Relaxed surfaces of La3Bi5O12 (I-43m)

Miller indices refer to the conventional cell with roughly a = 11.3 Å. A slab's termination, or an adsorbate's site, needn't be the most stable one. Unless it was free, the lattice is the bulk crystal's, which may come from another functional.

A (111) slab (40 Bi, 24 La and 96 O atoms), relaxed in r2SCAN with the first 68 atoms held:
160
Lattice="16.0578 0 0 8.0289 13.9064 0 0 0 27.6968" pbc="T T F"
O 6.407 3.699 11.384
O 9.651 3.699 11.384
O 8.029 6.508 11.384
O 14.436 3.456 11.727
O 17.68 3.456 11.727
O 10.211 10.774 11.727
O 21.904 10.774 11.727
O 11.833 13.583 11.727
O 20.283 13.583 11.727
Bi 2.237 1.292 12.116
Bi 13.821 1.292 12.116
Bi 8.029 11.323 12.116
La 6.022 1.159 12.303
La 10.036 1.159 12.303
La 4.014 4.635 12.303
La 12.043 4.635 12.303
Bi 16.058 4.736 12.268
La 6.022 8.112 12.303
La 10.036 8.112 12.303
Bi 12.13 11.539 12.268
Bi 19.985 11.539 12.268
Bi 8.029 4.635 12.41
Bi 13.821 7.979 12.491
Bi 18.295 7.979 12.491
Bi 16.058 11.854 12.491
O 3.946 2.278 12.749
O 12.111 2.278 12.749
O 8.029 9.349 12.749
O 13.768 6.036 13.21
O 18.347 6.036 13.21
O 12.111 8.906 13.21
O 20.004 8.906 13.21
O 14.401 12.871 13.21
O 17.715 12.871 13.21
O 8.029 1.992 13.321
O 5.74 5.957 13.321
O 10.318 5.957 13.321
O 16.058 4.393 14.376
O 11.833 11.71 14.376
O 20.283 11.71 14.376
O 14.436 8.335 14.661
O 17.68 8.335 14.661
O 16.058 11.144 14.661
O 5.847 1.503 15.005
O 10.211 1.503 15.005
O 4.225 4.312 15.005
O 11.833 4.312 15.005
O 6.407 8.092 15.005
O 9.651 8.092 15.005
Bi 8.029 2.052 15.394
Bi 5.792 5.927 15.394
Bi 10.266 5.927 15.394
Bi 3.928 2.268 15.546
Bi 12.13 2.268 15.546
Bi 8.029 9.371 15.546
La 14.051 5.794 15.581
La 18.065 5.794 15.581
La 12.043 9.271 15.581
La 20.072 9.271 15.581
La 14.051 12.748 15.581
La 18.065 12.748 15.581
Bi 16.058 9.271 15.688
Bi 16.058 2.583 15.769
Bi 10.266 12.615 15.769
Bi 21.85 12.615 15.769
O 8.029 0.079 16.027
O 4.082 6.914 16.027
O 11.975 6.914 16.027
O 3.952 2.281 8.07
O 12.106 2.281 8.07
O 8.029 9.343 8.07
O 16.058 2.017 8.342
O 9.775 12.898 8.342
O 22.34 12.898 8.342
O 14.174 6.342 8.426
O 17.941 6.342 8.426
O 12.58 9.104 8.426
O 19.536 9.104 8.426
O 14.463 12.366 8.426
O 17.652 12.366 8.426
Bi 12.195 7.041 8.945
Bi 19.921 7.041 8.945
Bi 16.058 13.731 8.945
La 3.892 0.03 8.995
La 12.166 0.03 8.995
La 1.972 3.355 8.995
La 14.086 3.355 8.995
La 6.109 10.521 8.995
La 9.949 10.521 8.995
Bi 0 0 9.141
Bi 5.594 3.23 9.126
Bi 10.464 3.23 9.126
Bi 8.029 7.447 9.126
Bi 16.058 6.701 9.33
Bi 13.832 10.556 9.33
Bi 18.283 10.556 9.33
O 16.058 4.697 9.603
O 12.097 11.558 9.603
O 20.019 11.558 9.603
O 5.807 1.26 9.907
O 10.251 1.26 9.907
O 3.995 4.399 9.907
O 12.063 4.399 9.907
O 6.217 8.247 9.907
O 9.841 8.247 9.907
O 2.303 1.33 10.083
O 13.755 1.33 10.083
O 8.029 11.247 10.083
O 12.348 7.129 11.023
O 19.767 7.129 11.023
O 16.058 13.555 11.023
O 14.358 3.6 16.463
O 17.758 3.6 16.463
O 10.297 10.634 16.463
O 21.819 10.634 16.463
O 11.997 13.578 16.463
O 20.119 13.578 16.463
O 16.058 6.583 16.613
O 13.73 10.615 16.613
O 18.385 10.615 16.613
O 4.289 2.476 17.597
O 11.768 2.476 17.597
O 8.029 8.954 17.597
O 16.058 1.884 17.858
O 9.661 12.964 17.858
O 22.455 12.964 17.858
O 13.836 6.187 18.236
O 18.279 6.187 18.236
O 12.276 8.889 18.236
O 19.84 8.889 18.236
O 14.497 12.737 18.236
O 17.618 12.737 18.236
Bi 8.029 0.187 18.476
Bi 4.176 6.86 18.476
Bi 11.881 6.86 18.476
Bi 16.058 6.601 18.709
Bi 13.746 10.606 18.709
Bi 18.37 10.606 18.709
La 3.948 0.081 18.875
La 12.11 0.081 18.875
Bi 5.745 3.317 18.903
Bi 10.313 3.317 18.903
La 2.044 3.378 18.875
La 14.013 3.378 18.875
Bi 8.029 7.273 18.903
La 6.125 10.447 18.875
La 9.932 10.447 18.875
Bi 0 0 18.975
O 16.058 4.638 19.304
O 12.045 11.587 19.304
O 20.07 11.587 19.304
O 2.295 1.325 19.646
O 13.763 1.325 19.646
O 8.029 11.256 19.646
O 5.855 1.433 19.67
O 10.203 1.433 19.67
O 4.168 4.354 19.67
O 11.889 4.354 19.67
O 6.342 8.12 19.67
O 9.716 8.12 19.67

A (310) slab (30 Bi, 18 La and 72 O atoms), relaxed in r2SCAN with the first 51 atoms held:
120
Lattice="11.3545 0 0 -5.6773 17.9531 0 0 0 27.7424" pbc="T T F"
O 7.22 7.718 11.749
O -1.172 16.99 11.717
O 4.506 16.868 11.778
Bi 2.777 12.528 11.922
Bi 2.514 3.591 12
Bi 8.841 3.591 12
Bi -2.9 12.606 12.078
O -1.172 8.266 12.222
O 4.506 8.144 12.283
O 1.543 17.416 12.251
O -4.134 17.04 12.439
O -1.543 11.022 12.537
Bi 5.677 15.363 12.59
O 1.268 2.109 12.741
La 0 6.284 12.898
O 4.134 11.211 12.914
La 0 15.26 12.898
O 9.514 1.639 12.976
Bi 5.677 6.592 13
O 1.172 10.489 12.963
O 6.849 10.55 13.085
O -1.268 4.332 13.482
O 1.841 13.387 13.639
Bi 2.9 0.078 13.757
La -2.839 8.977 13.795
La 2.839 8.977 13.795
Bi 2.9 17.875 13.834
O 1.841 4.567 13.952
O -1.268 13.621 14.109
O 6.849 7.403 14.506
O 1.172 7.464 14.628
Bi 5.677 11.361 14.59
O -1.841 16.314 14.615
La 0 2.693 14.693
O 4.134 6.742 14.677
La 0 11.67 14.693
O 1.268 15.845 14.85
Bi 5.677 2.59 15.001
O -1.543 6.931 15.054
O 7.22 0.913 15.152
O 1.543 0.537 15.34
O 4.506 9.809 15.308
O -1.172 9.687 15.369
Bi 8.454 5.347 15.513
Bi -2.514 14.362 15.591
Bi 2.514 14.362 15.591
Bi 2.777 5.425 15.668
O 4.506 1.085 15.813
O 7.22 10.235 15.841
O 10.183 0.963 15.873
O 1.543 9.858 16.029
Bi 5.218 16.529 7.675
O 3.932 15.13 8.529
O -4.574 15.476 8.508
Bi 2.947 1.818 8.713
O -1.103 15.347 8.737
O 4.57 17.867 9.132
O 0.712 6.922 9.253
La 0.02 4.765 9.428
O 1.939 0.249 9.543
Bi -0.141 13.768 9.467
O 6.673 0.098 9.627
La 5.565 13.55 9.556
O 1.61 3.094 9.664
O 3.282 9.184 9.835
O 4.32 11.794 10.083
La -2.832 16.085 10.105
La 2.681 16.508 10.149
Bi 2.618 7.324 10.186
O 4.127 2.082 10.329
Bi 8.888 7.601 10.541
O 7.316 11.774 10.472
O 10.162 3.034 10.564
O 1.198 14.682 10.779
La 0.022 0.845 10.963
O 9.526 5.717 10.96
La 5.363 10.128 10.969
O -1.461 13.856 11.137
O -4.401 14.584 11.17
Bi 5.711 0.766 11.268
O 1.146 5.043 11.371
Bi 0.143 9.809 11.362
O 4.159 14.117 11.593
O 1.471 8.049 11.848
O 4.219 3.925 16.108
Bi 0.061 8.107 16.19
Bi 5.697 17.177 16.294
O 6.953 3.444 16.432
O 1.298 12.76 16.358
O 9.89 4.146 16.459
La 5.577 8.129 16.455
La 0.007 17.087 16.575
O -1.801 12.274 16.688
O 1.19 3.254 16.879
O -1.173 14.96 17.029
Bi -2.53 10.343 17.125
O 4.039 15.952 17.25
La 2.632 1.366 17.435
La 8.497 1.841 17.42
O 7.448 6.086 17.39
Bi 2.602 10.9 17.497
O 4.135 6.404 17.685
O 1.525 14.924 17.966
O -4.711 17.83 17.968
Bi -0.159 4.169 18.146
La 5.479 4.3 18.105
O 1.861 17.769 18.123
O 7.214 8.811 18.22
La -0.039 13.269 18.18
O 3.883 9.128 18.295
O 4.519 0.084 18.459
O 0.98 11.208 18.716
O 10.167 2.629 18.861
Bi 2.895 16.18 18.892
O 6.717 2.528 19.051
O 3.901 2.822 19.126
Bi 7.744 7.124 19.19
Bi 3.84 7.416 19.429
O 5.82 6.686 19.846
Bi 5.213 1.375 19.905

A (110) slab (40 Bi, 24 La and 96 O atoms), relaxed in r2SCAN with the first 64 atoms held:
160
Lattice="9.8333 0 0 -3.2778 18.5419 0 0 0 31.6978" pbc="T T F"
O 7.618 0.324 12.045
O 0.433 2.196 12.045
O 1.063 9.594 12.045
O 3.711 11.467 12.045
Bi 1.826 1.292 13.612
O 2.546 3.235 13.56
O -0.621 7.949 13.56
Bi 1.451 7.979 13.612
Bi 5.104 10.562 13.612
O 5.824 12.506 13.56
O 2.657 17.22 13.56
Bi 4.729 17.25 13.612
O 7.618 3.133 13.667
O 1.063 12.404 13.667
La 4.917 3.477 13.842
La 8.194 5.794 13.842
La -1.639 12.748 13.842
La 1.639 15.065 13.842
O 3.997 0.936 14.227
O 5.824 5.671 14.192
O 1.063 5.815 14.227
O 7.275 10.207 14.227
O -0.732 14.942 14.192
O 4.34 15.086 14.227
Bi 5.023 0 15.849
O 5.935 2.644 15.849
Bi 8.007 2.583 15.849
Bi 1.603 4.535 15.849
O 8.641 4.557 15.849
O 3.711 4.878 15.849
Bi 5.104 6.688 15.849
O 7.275 7.398 15.849
Bi -1.532 9.271 15.849
O -0.621 11.914 15.849
Bi 1.451 11.854 15.849
O 2.085 13.828 15.849
Bi 4.881 13.806 15.849
O 6.989 14.149 15.849
Bi -1.451 15.959 15.849
O 0.719 16.669 15.849
O 3.997 0.936 17.471
O 5.824 5.671 17.506
O 1.063 5.815 17.471
O 7.275 10.207 17.471
O -0.732 14.942 17.506
O 4.34 15.086 17.471
La 4.917 3.477 17.856
La 8.194 5.794 17.856
La -1.639 12.748 17.856
La 1.639 15.065 17.856
O 7.618 3.133 18.031
O 1.063 12.404 18.031
Bi 1.826 1.292 18.086
O 2.546 3.235 18.138
O -0.621 7.949 18.138
Bi 1.451 7.979 18.086
Bi 5.104 10.562 18.086
O 5.824 12.506 18.138
O 2.657 17.22 18.138
Bi 4.729 17.25 18.086
O 7.618 0.324 19.653
O 0.433 2.196 19.653
O 1.063 9.594 19.653
O 3.711 11.467 19.653
O 4.253 18.345 7.619
Bi 8.33 1.752 7.697
O 0.828 2.366 7.875
Bi 1.727 4.232 8.02
Bi 5.352 0.224 8.067
O 2.958 6.591 8.051
Bi 4.885 6.527 8.428
O 6.3 2.116 8.478
O 0.539 5.35 9.269
O 2.702 9.995 9.424
O 3.984 1.271 9.459
O 8.925 1.189 9.587
O 7.272 10.332 9.698
La 1.722 8.134 9.836
O 3.983 15.29 9.842
O 2.447 17.573 9.756
La 1.496 1.103 9.907
Bi 4.759 3.253 9.943
O 2.558 3.534 9.874
Bi -2.009 12.395 9.947
La 5.026 17.348 9.873
La 4.861 10.439 10.025
Bi 1.897 15.255 10.033
O -2.351 17.305 10.001
Bi 8.368 5.934 10.075
O 4.627 7.686 10.053
O -0.624 7.794 10.143
O 5.743 12.608 10.106
O -2.233 14.266 11.492
O 0.576 16.262 11.53
O 5.372 2.359 11.694
Bi 8.137 2.37 11.713
O 4.333 4.942 11.694
O 7 6.768 11.74
La 8.176 9.297 11.744
Bi 1.575 11.656 11.729
O -0.675 5.03 11.767
O -1.186 11.651 11.759
La 4.893 13.954 11.792
O 2.421 14.166 11.758
Bi -1.698 16.267 11.788
O 2.582 0.459 11.909
La 1.652 4.656 11.88
O 2.143 6.993 11.888
La 1.619 18.533 11.863
O 5.738 9.464 11.986
O 5.551 16.305 11.984
Bi 4.951 6.918 12.15
Bi 4.951 6.918 19.548
O 5.738 9.464 19.712
O 5.551 16.305 19.714
O 2.582 0.459 19.789
La 1.652 4.656 19.818
O 2.143 6.993 19.81
La 1.619 18.533 19.835
O -0.675 5.03 19.931
O -1.186 11.651 19.939
La 4.893 13.954 19.906
O 2.421 14.166 19.94
Bi -1.698 16.267 19.91
O 5.372 2.359 20.004
Bi 8.137 2.37 19.984
O 4.333 4.942 20.004
O 7 6.768 19.958
La 8.176 9.297 19.953
Bi 1.575 11.656 19.969
O -2.233 14.266 20.206
O 0.576 16.262 20.168
Bi 8.368 5.934 21.623
O 4.627 7.686 21.645
O -0.624 7.794 21.555
O 5.743 12.608 21.592
La 4.861 10.439 21.673
Bi 1.897 15.255 21.664
O -2.351 17.305 21.696
La 1.496 1.103 21.791
Bi 4.759 3.253 21.755
O 2.558 3.534 21.824
Bi -2.009 12.395 21.751
La 5.026 17.348 21.825
La 1.722 8.134 21.862
O 3.983 15.29 21.856
O 2.447 17.573 21.941
O 7.272 10.332 22
O 8.925 1.189 22.11
O 3.984 1.271 22.239
O 2.702 9.995 22.274
O 0.539 5.35 22.428
O 6.3 2.116 23.22
Bi 4.885 6.527 23.269
Bi 5.352 0.224 23.631
O 2.958 6.591 23.646
Bi 1.727 4.232 23.678
O 0.828 2.366 23.823
Bi 8.33 1.752 24.001
O 4.253 18.345 24.079
